Relaxed structures: Cmce P(010) on F-43m GaAs(110)

3 cells of P(010) on 2 of GaAs(110), with [10-1] along [001]; the film is strained by +2.9% and −0.8% in the plane and +0.2% along its normal. The learned potential PET-MAD placed the film on the substrate, for up to three pairs of terminations. DFT then relaxed up to 6 Å on each side of the interface, with the rest of the substrate held and the rest of the film rigid, and the same atoms of each slab alone.

The strained slab of Cmce P(010) alone (P60), relaxed in r2SCAN+rVV10:
60
Lattice="0 5.6497 0 -7.9899 0 0 0 0 38.4" pbc="T T F"
P -4.22 1.516 7.465
P -2.036 1.783 7.467
P -6.884 3.401 7.466
P -4.699 3.665 7.467
P -1.557 5.283 7.466
P -7.364 5.55 7.466
P -6.886 0.573 9.565
P -4.698 0.843 9.563
P -1.559 2.456 9.565
P -7.361 2.728 9.564
P -4.222 4.338 9.565
P -2.034 4.611 9.564
P -2.911 0.537 12.812
P -0.728 0.801 12.805
P -5.574 2.421 12.812
P -3.391 2.684 12.805
P -0.248 4.304 12.812
P -6.054 4.568 12.805
P -0.247 1.48 14.901
P -6.054 1.744 14.91
P -2.91 3.363 14.901
P -0.728 3.627 14.91
P -5.573 5.246 14.901
P -3.391 5.51 14.91
P -2.059 1.743 18.146
P -4.723 3.626 18.146
P -7.386 5.509 18.146
P -4.243 1.479 18.154
P -6.906 3.362 18.154
P -1.579 5.245 18.154
P -6.905 0.538 20.242
P -1.578 2.421 20.242
P -4.242 4.305 20.242
P -4.723 0.802 20.252
P -7.386 2.685 20.252
P -2.059 4.569 20.252
P -2.911 0.537 23.496
P -0.728 0.801 23.488
P -5.574 2.421 23.496
P -3.391 2.684 23.488
P -0.248 4.304 23.496
P -6.054 4.568 23.488
P -0.247 1.48 25.584
P -6.054 1.744 25.594
P -2.91 3.363 25.584
P -0.728 3.627 25.594
P -5.573 5.246 25.584
P -3.391 5.51 25.594
P -4.231 1.506 28.834
P -2.05 1.764 28.829
P -6.894 3.389 28.834
P -4.714 3.648 28.829
P -1.567 5.272 28.834
P -7.377 5.531 28.829
P -6.891 0.568 30.904
P -4.715 0.82 30.91
P -1.564 2.451 30.904
P -7.378 2.703 30.91
P -4.227 4.334 30.904
P -2.052 4.587 30.91
